Relaxed structures from a DFT study of the reaction P (second layer) + Si (top layer) → P (top layer) + Si (second layer) (direct exchange between the top two layers; the two bonded atoms swap places directly, with no adatom or vacancy to help) on clean Si(001)-2×1, strained by +3.0% in its plane

They can include metastable forms and reference structures, such as a clean host or a free molecule. Learned potentials proposed many of the starting structures, and made any amorphous part.

A slab (H32PSi111, net moment 3 μB), relaxed in r2SCAN+rVV10 with the first 64 atoms held:
144
Lattice="15.836 0 0 0 15.836 0 0 0 22.5" pbc="T T F"
H 1.98 0.826 6
H 5.939 0.826 6
H 9.898 0.826 6
H 13.857 0.826 6
H 1.98 3.134 6
H 5.939 3.134 6
H 9.898 3.134 6
H 13.857 3.134 6
H 1.98 4.785 6
H 5.939 4.785 6
H 9.898 4.785 6
H 13.857 4.785 6
H 1.98 7.093 6
H 5.939 7.093 6
H 9.898 7.093 6
H 13.857 7.093 6
H 1.98 8.743 6
H 5.939 8.743 6
H 9.898 8.743 6
H 13.857 8.743 6
H 1.98 11.052 6
H 5.939 11.052 6
H 9.898 11.052 6
H 13.857 11.052 6
H 1.98 12.703 6
H 5.939 12.703 6
H 9.898 12.703 6
H 13.857 12.703 6
H 1.98 15.011 6
H 5.939 15.011 6
H 9.898 15.011 6
H 13.857 15.011 6
Si 1.98 1.98 6.943
Si 5.939 1.98 6.943
Si 9.898 1.98 6.943
Si 13.857 1.98 6.943
Si 1.98 5.939 6.943
Si 5.939 5.939 6.943
Si 9.898 5.939 6.943
Si 13.857 5.939 6.943
Si 1.98 9.898 6.943
Si 5.939 9.898 6.943
Si 9.898 9.898 6.943
Si 13.857 9.898 6.943
Si 1.98 13.857 6.943
Si 5.939 13.857 6.943
Si 9.898 13.857 6.943
Si 13.857 13.857 6.943
Si 0 1.98 8.273
Si 3.959 1.98 8.273
Si 7.918 1.98 8.273
Si 11.877 1.98 8.273
Si 0 5.939 8.273
Si 3.959 5.939 8.273
Si 7.918 5.939 8.273
Si 11.877 5.939 8.273
Si 0 9.898 8.273
Si 3.959 9.898 8.273
Si 7.918 9.898 8.273
Si 11.877 9.898 8.273
Si 0 13.857 8.273
Si 3.959 13.857 8.273
Si 7.918 13.857 8.273
Si 11.877 13.857 8.273
Si 7.906 0 9.598
Si 11.921 0.001 9.594
Si 3.977 3.963 9.602
Si 7.871 3.956 9.587
Si 11.899 3.96 9.601
Si 15.801 3.959 9.602
Si 3.996 7.919 9.603
Si 7.907 7.919 9.589
Si 11.917 7.913 9.598
Si 15.825 7.92 9.605
Si 3.97 11.879 9.599
Si 7.866 11.878 9.596
Si 11.887 11.876 9.603
Si 15.787 11.877 9.602
Si 4 15.833 9.606
Si 15.822 15.833 9.606
Si 9.869 3.923 10.822
Si 1.97 3.96 10.848
Si 9.909 7.922 10.843
Si 1.956 11.88 10.838
Si 9.866 11.885 10.835
Si 9.922 15.83 10.835
Si 1.999 7.925 10.867
Si 1.996 15.83 10.863
Si 5.965 0.002 11.012
Si 13.869 0.002 11.014
Si 5.933 3.944 11.019
Si 13.845 3.953 11.019
Si 5.973 7.937 11
Si 13.871 7.916 11.009
Si 5.914 11.892 11.015
Si 13.831 11.876 11.026
Si 2 1.987 12.127
Si 9.898 1.961 12.121
Si 2.025 5.931 12.13
Si 9.924 5.907 12.069
Si 1.991 9.923 12.132
Si 9.886 9.907 12.118
Si 1.994 13.836 12.137
Si 9.893 13.857 12.118
Si 5.952 1.968 12.401
Si 13.84 1.976 12.402
Si 13.854 5.939 12.38
Si 5.969 5.954 12.357
Si 5.936 9.909 12.378
Si 13.819 9.884 12.393
Si 5.958 13.869 12.398
Si 13.819 13.865 12.395
P 8.09 5.896 13.501
Si 3.863 1.866 13.611
Si 11.75 1.879 13.626
Si 0.109 2.03 13.592
Si 8.037 2.1 13.611
Si 0.12 5.892 13.588
Si 11.757 6.002 13.599
Si 3.896 6.052 13.636
Si 3.865 9.796 13.608
Si 11.731 9.795 13.625
Si 0.081 9.912 13.591
Si 8.006 10.021 13.6
Si 0.078 13.844 13.59
Si 8.044 13.788 13.62
Si 3.872 13.968 13.611
Si 11.738 13.956 13.628
Si 8.942 7.946 14.139
Si 1.058 0.008 14.285
Si 8.926 0.036 14.295
Si 3.08 3.958 14.271
Si 10.871 3.95 14.281
Si 1.065 7.913 14.284
Si 3.134 11.883 14.31
Si 10.863 11.877 14.29
Si 0.828 11.879 14.648
Si 0.834 3.962 14.737
Si 11.149 0.004 14.997
Si 8.598 4.04 14.977
Si 3.285 7.931 15.004
Si 11.117 7.876 14.96
Si 8.639 11.887 14.972
Si 3.274 15.833 14.995

A slab (H32PSi111, net moment 3 μB), relaxed in r2SCAN+rVV10 with the first 64 atoms held:
144
Lattice="15.836 0 0 0 15.836 0 0 0 22.5" pbc="T T F"
H 1.98 0.826 6
H 5.939 0.826 6
H 9.898 0.826 6
H 13.857 0.826 6
H 1.98 3.134 6
H 5.939 3.134 6
H 9.898 3.134 6
H 13.857 3.134 6
H 1.98 4.785 6
H 5.939 4.785 6
H 9.898 4.785 6
H 13.857 4.785 6
H 1.98 7.093 6
H 5.939 7.093 6
H 9.898 7.093 6
H 13.857 7.093 6
H 1.98 8.743 6
H 5.939 8.743 6
H 9.898 8.743 6
H 13.857 8.743 6
H 1.98 11.052 6
H 5.939 11.052 6
H 9.898 11.052 6
H 13.857 11.052 6
H 1.98 12.703 6
H 5.939 12.703 6
H 9.898 12.703 6
H 13.857 12.703 6
H 1.98 15.011 6
H 5.939 15.011 6
H 9.898 15.011 6
H 13.857 15.011 6
Si 1.98 1.98 6.943
Si 5.939 1.98 6.943
Si 9.898 1.98 6.943
Si 13.857 1.98 6.943
Si 1.98 5.939 6.943
Si 5.939 5.939 6.943
Si 9.898 5.939 6.943
Si 13.857 5.939 6.943
Si 1.98 9.898 6.943
Si 5.939 9.898 6.943
Si 9.898 9.898 6.943
Si 13.857 9.898 6.943
Si 1.98 13.857 6.943
Si 5.939 13.857 6.943
Si 9.898 13.857 6.943
Si 13.857 13.857 6.943
Si 0 1.98 8.273
Si 3.959 1.98 8.273
Si 7.918 1.98 8.273
Si 11.877 1.98 8.273
Si 0 5.939 8.273
Si 3.959 5.939 8.273
Si 7.918 5.939 8.273
Si 11.877 5.939 8.273
Si 0 9.898 8.273
Si 3.959 9.898 8.273
Si 7.918 9.898 8.273
Si 11.877 9.898 8.273
Si 0 13.857 8.273
Si 3.959 13.857 8.273
Si 7.918 13.857 8.273
Si 11.877 13.857 8.273
Si 7.867 -0.001 9.596
Si 11.887 0.001 9.603
Si 15.784 0 9.601
Si 4.003 3.958 9.6
Si 7.908 3.959 9.591
Si 11.92 3.965 9.601
Si 15.822 3.957 9.605
Si 3.976 7.914 9.603
Si 7.87 7.921 9.587
Si 11.898 7.917 9.603
Si 15.789 7.918 9.598
Si 4.007 11.88 9.603
Si 7.906 11.876 9.6
Si 11.924 11.875 9.596
Si 15.82 11.879 9.607
Si 3.973 15.834 9.599
Si 9.909 3.958 10.846
Si 1.958 7.916 10.833
Si 9.867 7.954 10.822
Si 2.003 11.879 10.849
Si 9.924 11.882 10.836
Si 1.956 15.832 10.833
Si 9.867 15.829 10.836
Si 2.005 3.954 10.851
Si 13.83 0.001 11.029
Si 5.972 3.943 11.007
Si 13.873 3.967 11.017
Si 5.933 7.932 11.019
Si 13.841 7.924 11.026
Si 5.965 11.871 11.018
Si 13.871 11.869 11.022
Si 5.916 15.821 11.016
Si 1.989 1.959 12.128
Si 9.886 1.971 12.117
Si 2.005 5.941 12.12
Si 9.923 5.973 12.073
Si 1.982 9.892 12.118
Si 9.899 9.915 12.123
Si 1.991 13.871 12.133
Si 9.893 13.856 12.118
Si 5.936 1.968 12.382
Si 13.819 1.994 12.396
Si 5.964 5.93 12.364
Si 13.868 5.945 12.396
Si 5.947 9.901 12.408
Si 13.855 9.895 12.417
Si 5.958 13.844 12.401
Si 13.819 13.847 12.396
P 8.089 5.986 13.507
Si 8.007 1.857 13.601
Si 0.081 1.973 13.595
Si 3.86 2.073 13.607
Si 11.729 2.083 13.626
Si 3.877 5.847 13.636
Si 11.76 5.88 13.601
Si 0.135 6.042 13.619
Si 0.124 9.789 13.621
Si 8.037 9.775 13.614
Si 3.847 9.986 13.611
Si 11.754 9.996 13.627
Si 3.869 13.754 13.61
Si 11.738 13.757 13.629
Si 0.078 13.861 13.595
Si 8.045 13.925 13.621
Si 8.942 3.934 14.14
Si 10.863 0 14.291
Si 1.036 3.99 14.307
Si 2.975 7.918 14.302
Si 10.875 7.929 14.291
Si 1.026 11.842 14.308
Si 8.926 11.839 14.296
Si 3.161 15.83 14.405
Si 0.819 15.834 14.67
Si 3.267 3.953 14.979
Si 11.116 4.004 14.958
Si 8.601 7.839 14.983
Si 0.749 7.915 14.974
Si 3.256 11.872 14.967
Si 11.149 11.872 14.997
Si 8.639 15.826 14.974

A slab (H32PSi111, net moment 1 μB), relaxed in r2SCAN+rVV10 with the first 64 atoms held:
144
Lattice="15.836 0 0 0 15.836 0 0 0 22.5" pbc="T T F"
H 1.98 0.826 6
H 5.939 0.826 6
H 9.898 0.826 6
H 13.857 0.826 6
H 1.98 3.134 6
H 5.939 3.134 6
H 9.898 3.134 6
H 13.857 3.134 6
H 1.98 4.785 6
H 5.939 4.785 6
H 9.898 4.785 6
H 13.857 4.785 6
H 1.98 7.093 6
H 5.939 7.093 6
H 9.898 7.093 6
H 13.857 7.093 6
H 1.98 8.743 6
H 5.939 8.743 6
H 9.898 8.743 6
H 13.857 8.743 6
H 1.98 11.052 6
H 5.939 11.052 6
H 9.898 11.052 6
H 13.857 11.052 6
H 1.98 12.703 6
H 5.939 12.703 6
H 9.898 12.703 6
H 13.857 12.703 6
H 1.98 15.011 6
H 5.939 15.011 6
H 9.898 15.011 6
H 13.857 15.011 6
Si 1.98 1.98 6.943
Si 5.939 1.98 6.943
Si 9.898 1.98 6.943
Si 13.857 1.98 6.943
Si 1.98 5.939 6.943
Si 5.939 5.939 6.943
Si 9.898 5.939 6.943
Si 13.857 5.939 6.943
Si 1.98 9.898 6.943
Si 5.939 9.898 6.943
Si 9.898 9.898 6.943
Si 13.857 9.898 6.943
Si 1.98 13.857 6.943
Si 5.939 13.857 6.943
Si 9.898 13.857 6.943
Si 13.857 13.857 6.943
Si 0 1.98 8.273
Si 3.959 1.98 8.273
Si 7.918 1.98 8.273
Si 11.877 1.98 8.273
Si 0 5.939 8.273
Si 3.959 5.939 8.273
Si 7.918 5.939 8.273
Si 11.877 5.939 8.273
Si 0 9.898 8.273
Si 3.959 9.898 8.273
Si 7.918 9.898 8.273
Si 11.877 9.898 8.273
Si 0 13.857 8.273
Si 3.959 13.857 8.273
Si 7.918 13.857 8.273
Si 11.877 13.857 8.273
Si 3.978 0 9.602
Si 7.867 0 9.601
Si 11.889 0 9.604
Si 15.792 0 9.602
Si 4.01 3.961 9.605
Si 7.901 3.961 9.599
Si 11.926 3.961 9.597
Si 15.82 3.962 9.604
Si 3.968 7.918 9.598
Si 7.867 7.918 9.59
Si 11.903 7.918 9.592
Si 15.78 7.918 9.595
Si 4.01 11.875 9.605
Si 7.902 11.875 9.599
Si 11.926 11.875 9.598
Si 15.82 11.875 9.604
Si 1.963 0 10.838
Si 9.869 0 10.839
Si 9.919 3.944 10.829
Si 2.003 3.969 10.841
Si 1.946 7.918 10.825
Si 9.881 7.917 10.804
Si 2.003 11.868 10.841
Si 9.92 11.89 10.829
Si 5.919 0 11.034
Si 13.836 0 11.025
Si 5.968 3.965 11.033
Si 13.874 3.969 11.028
Si 5.915 7.919 11.013
Si 13.834 7.918 11.03
Si 5.969 11.872 11.033
Si 13.874 11.868 11.027
Si 1.999 1.978 12.12
Si 9.894 1.976 12.123
Si 1.975 5.949 12.116
Si 9.917 5.937 12.07
Si 1.976 9.888 12.115
Si 9.918 9.896 12.069
Si 1.998 13.859 12.121
Si 9.891 13.859 12.123
Si 5.952 1.988 12.415
Si 13.833 1.986 12.4
Si 13.858 5.948 12.42
Si 5.938 5.958 12.408
Si 5.939 9.879 12.408
Si 13.858 9.889 12.42
Si 5.951 13.849 12.415
Si 13.832 13.849 12.4
Si 8.044 1.894 13.63
Si 0.101 1.972 13.586
Si 3.853 2.085 13.615
Si 11.746 2.074 13.626
Si 11.737 5.834 13.607
Si 3.838 5.866 13.622
Si 8.077 6.031 13.559
Si 0.122 6.062 13.638
Si 0.123 9.775 13.637
Si 8.078 9.806 13.559
Si 3.839 9.971 13.622
Si 11.737 10.006 13.606
Si 3.853 13.751 13.617
Si 11.744 13.766 13.626
Si 0.1 13.865 13.587
Si 8.043 13.942 13.632
Si 10.868 0.003 14.307
Si 1.03 4.01 14.312
Si 8.94 3.966 14.321
Si 2.934 7.919 14.324
Si 10.921 7.92 14.285
Si 1.033 11.827 14.31
Si 8.93 11.87 14.33
Si 3.147 0 14.426
Si 0.857 0.001 14.634
P 8.698 7.918 14.8
Si 8.646 0.001 14.976
Si 3.252 3.974 14.959
Si 11.162 3.962 14.99
Si 0.708 7.919 15.036
Si 3.254 11.862 14.961
Si 11.156 11.877 14.982

A slab (H32PSi111, net moment 1 μB), relaxed in r2SCAN+rVV10 with the first 64 atoms held:
144
Lattice="15.836 0 0 0 15.836 0 0 0 22.5" pbc="T T F"
H 1.98 0.826 6
H 5.939 0.826 6
H 9.898 0.826 6
H 13.857 0.826 6
H 1.98 3.134 6
H 5.939 3.134 6
H 9.898 3.134 6
H 13.857 3.134 6
H 1.98 4.785 6
H 5.939 4.785 6
H 9.898 4.785 6
H 13.857 4.785 6
H 1.98 7.093 6
H 5.939 7.093 6
H 9.898 7.093 6
H 13.857 7.093 6
H 1.98 8.743 6
H 5.939 8.743 6
H 9.898 8.743 6
H 13.857 8.743 6
H 1.98 11.052 6
H 5.939 11.052 6
H 9.898 11.052 6
H 13.857 11.052 6
H 1.98 12.703 6
H 5.939 12.703 6
H 9.898 12.703 6
H 13.857 12.703 6
H 1.98 15.011 6
H 5.939 15.011 6
H 9.898 15.011 6
H 13.857 15.011 6
Si 1.98 1.98 6.943
Si 5.939 1.98 6.943
Si 9.898 1.98 6.943
Si 13.857 1.98 6.943
Si 1.98 5.939 6.943
Si 5.939 5.939 6.943
Si 9.898 5.939 6.943
Si 13.857 5.939 6.943
Si 1.98 9.898 6.943
Si 5.939 9.898 6.943
Si 9.898 9.898 6.943
Si 13.857 9.898 6.943
Si 1.98 13.857 6.943
Si 5.939 13.857 6.943
Si 9.898 13.857 6.943
Si 13.857 13.857 6.943
Si 0 1.98 8.273
Si 3.959 1.98 8.273
Si 7.918 1.98 8.273
Si 11.877 1.98 8.273
Si 0 5.939 8.273
Si 3.959 5.939 8.273
Si 7.918 5.939 8.273
Si 11.877 5.939 8.273
Si 0 9.898 8.273
Si 3.959 9.898 8.273
Si 7.918 9.898 8.273
Si 11.877 9.898 8.273
Si 0 13.857 8.273
Si 3.959 13.857 8.273
Si 7.918 13.857 8.273
Si 11.877 13.857 8.273
Si 3.983 0.003 9.606
Si 7.868 0.001 9.602
Si 15.795 0 9.603
Si 4.003 3.959 9.597
Si 7.895 3.96 9.59
Si 11.93 3.961 9.586
Si 15.823 3.961 9.602
Si 3.979 7.915 9.607
Si 7.867 7.917 9.599
Si 11.891 7.92 9.602
Si 15.779 7.918 9.597
Si 4.008 11.877 9.602
Si 7.901 11.876 9.599
Si 11.927 11.875 9.596
Si 15.82 11.875 9.604
Si 11.892 15.834 9.601
Si 1.966 0 10.841
Si 2.003 3.969 10.842
Si 9.921 3.961 10.801
Si 1.949 7.918 10.824
Si 9.873 7.923 10.833
Si 2.003 11.867 10.84
Si 9.922 11.874 10.825
Si 9.875 15.83 10.834
Si 5.926 0.009 11.044
Si 5.952 3.964 11.016
Si 13.873 3.97 11.017
Si 5.926 7.909 11.039
Si 13.83 7.922 11.032
Si 5.963 11.873 11.027
Si 13.873 11.866 11.027
Si 13.837 15.832 11.026
Si 2.002 1.979 12.122
Si 9.888 1.99 12.077
Si 1.976 5.949 12.116
Si 9.887 5.931 12.079
Si 1.972 9.888 12.115
Si 9.894 9.901 12.116
Si 9.894 13.849 12.114
Si 1.998 13.857 12.12
Si 5.957 2.009 12.42
Si 13.846 1.992 12.389
Si 5.951 5.92 12.422
Si 13.866 5.938 12.411
Si 5.937 9.892 12.413
Si 13.852 9.895 12.429
Si 13.832 13.846 12.406
Si 5.943 13.85 12.41
Si 0.106 1.968 13.59
Si 8.09 2.023 13.583
Si 11.739 2.013 13.585
Si 3.855 2.088 13.621
Si 3.842 5.86 13.621
Si 8.088 5.902 13.585
Si 11.743 5.913 13.585
Si 0.124 6.063 13.638
Si 0.121 9.775 13.638
Si 8.033 9.791 13.624
Si 3.836 9.973 13.618
Si 11.743 10.002 13.633
Si 11.738 13.744 13.633
Si 3.849 13.751 13.618
Si 0.103 13.865 13.589
Si 8.036 13.956 13.621
Si 1.026 4.01 14.313
Si 2.939 7.916 14.322
Si 10.837 7.943 14.319
Si 1.032 11.825 14.313
Si 8.918 11.873 14.345
Si 10.844 15.812 14.315
Si 3.15 0.001 14.432
Si 0.859 15.834 14.642
Si 10.895 3.965 14.65
P 8.601 3.961 14.784
Si 8.629 0.067 14.872
Si 8.622 7.851 14.89
Si 3.245 3.975 14.958
Si 0.71 7.919 15.036
Si 3.252 11.86 14.962
Si 11.143 11.873 14.987

A slab (H32PSi111, net moment 1 μB), relaxed in r2SCAN+rVV10 with the first 64 atoms held:
144
Lattice="15.836 0 0 0 15.836 0 0 0 22.5" pbc="T T F"
H 1.98 0.826 6
H 5.939 0.826 6
H 9.898 0.826 6
H 13.857 0.826 6
H 1.98 3.134 6
H 5.939 3.134 6
H 9.898 3.134 6
H 13.857 3.134 6
H 1.98 4.785 6
H 5.939 4.785 6
H 9.898 4.785 6
H 13.857 4.785 6
H 1.98 7.093 6
H 5.939 7.093 6
H 9.898 7.093 6
H 13.857 7.093 6
H 1.98 8.743 6
H 5.939 8.743 6
H 9.898 8.743 6
H 13.857 8.743 6
H 1.98 11.052 6
H 5.939 11.052 6
H 9.898 11.052 6
H 13.857 11.052 6
H 1.98 12.703 6
H 5.939 12.703 6
H 9.898 12.703 6
H 13.857 12.703 6
H 1.98 15.011 6
H 5.939 15.011 6
H 9.898 15.011 6
H 13.857 15.011 6
Si 1.98 1.98 6.943
Si 5.939 1.98 6.943
Si 9.898 1.98 6.943
Si 13.857 1.98 6.943
Si 1.98 5.939 6.943
Si 5.939 5.939 6.943
Si 9.898 5.939 6.943
Si 13.857 5.939 6.943
Si 1.98 9.898 6.943
Si 5.939 9.898 6.943
Si 9.898 9.898 6.943
Si 13.857 9.898 6.943
Si 1.98 13.857 6.943
Si 5.939 13.857 6.943
Si 9.898 13.857 6.943
Si 13.857 13.857 6.943
Si 0 1.98 8.273
Si 3.959 1.98 8.273
Si 7.918 1.98 8.273
Si 11.877 1.98 8.273
Si 0 5.939 8.273
Si 3.959 5.939 8.273
Si 7.918 5.939 8.273
Si 11.877 5.939 8.273
Si 0 9.898 8.273
Si 3.959 9.898 8.273
Si 7.918 9.898 8.273
Si 11.877 9.898 8.273
Si 0 13.857 8.273
Si 3.959 13.857 8.273
Si 7.918 13.857 8.273
Si 11.877 13.857 8.273
Si 7.865 -0.001 9.599
Si 11.888 0.001 9.604
Si 15.788 0 9.602
Si 4.006 3.961 9.598
Si 7.907 3.959 9.593
Si 11.922 3.965 9.603
Si 15.822 3.961 9.601
Si 3.975 7.913 9.604
Si 7.871 7.921 9.587
Si 11.897 7.917 9.603
Si 15.784 7.918 9.595
Si 4.008 11.878 9.601
Si 7.906 11.876 9.602
Si 11.926 11.875 9.599
Si 15.819 11.876 9.603
Si 3.971 15.834 9.598
Si 2.005 3.966 10.839
Si 9.911 3.957 10.846
Si 1.952 7.915 10.827
Si 9.867 7.954 10.824
Si 2.003 11.866 10.838
Si 9.924 11.882 10.837
Si 1.958 15.832 10.837
Si 9.867 15.829 10.837
Si 13.833 0.001 11.029
Si 5.971 3.942 11.009
Si 13.877 3.969 11.021
Si 5.933 7.932 11.019
Si 13.839 7.924 11.027
Si 5.963 11.873 11.021
Si 13.875 11.868 11.026
Si 5.911 15.822 11.022
Si 1.995 1.974 12.115
Si 9.886 1.971 12.12
Si 2.001 5.943 12.116
Si 9.923 5.972 12.073
Si 1.977 9.888 12.112
Si 9.898 9.915 12.124
Si 1.995 13.855 12.122
Si 9.893 13.856 12.12
Si 5.929 1.97 12.391
Si 13.827 1.993 12.399
Si 5.965 5.931 12.366
Si 13.871 5.947 12.401
Si 5.947 9.9 12.409
Si 13.858 9.893 12.422
Si 5.951 13.842 12.409
Si 13.828 13.849 12.4
P 8.09 5.984 13.508
Si 8.006 1.857 13.602
Si 0.1 1.974 13.584
Si 3.846 2.08 13.61
Si 11.734 2.083 13.626
Si 3.875 5.857 13.636
Si 11.76 5.88 13.601
Si 0.137 6.059 13.633
Si 0.126 9.773 13.632
Si 8.037 9.775 13.616
Si 3.845 9.974 13.608
Si 11.754 9.995 13.627
Si 3.854 13.75 13.613
Si 11.742 13.759 13.629
Si 0.096 13.865 13.587
Si 8.044 13.926 13.622
Si 8.941 3.932 14.147
Si 10.863 0.001 14.29
Si 1.045 4.009 14.307
Si 2.956 7.916 14.315
Si 10.872 7.928 14.291
Si 1.03 11.827 14.308
Si 8.924 11.841 14.299
Si 3.148 15.832 14.428
Si 0.857 0.001 14.631
Si 3.252 11.86 14.95
Si 3.268 3.965 14.97
Si 11.118 4.004 14.957
Si 8.599 7.838 14.985
Si 0.729 7.915 15.027
Si 11.148 11.872 14.992
Si 8.64 15.826 14.975
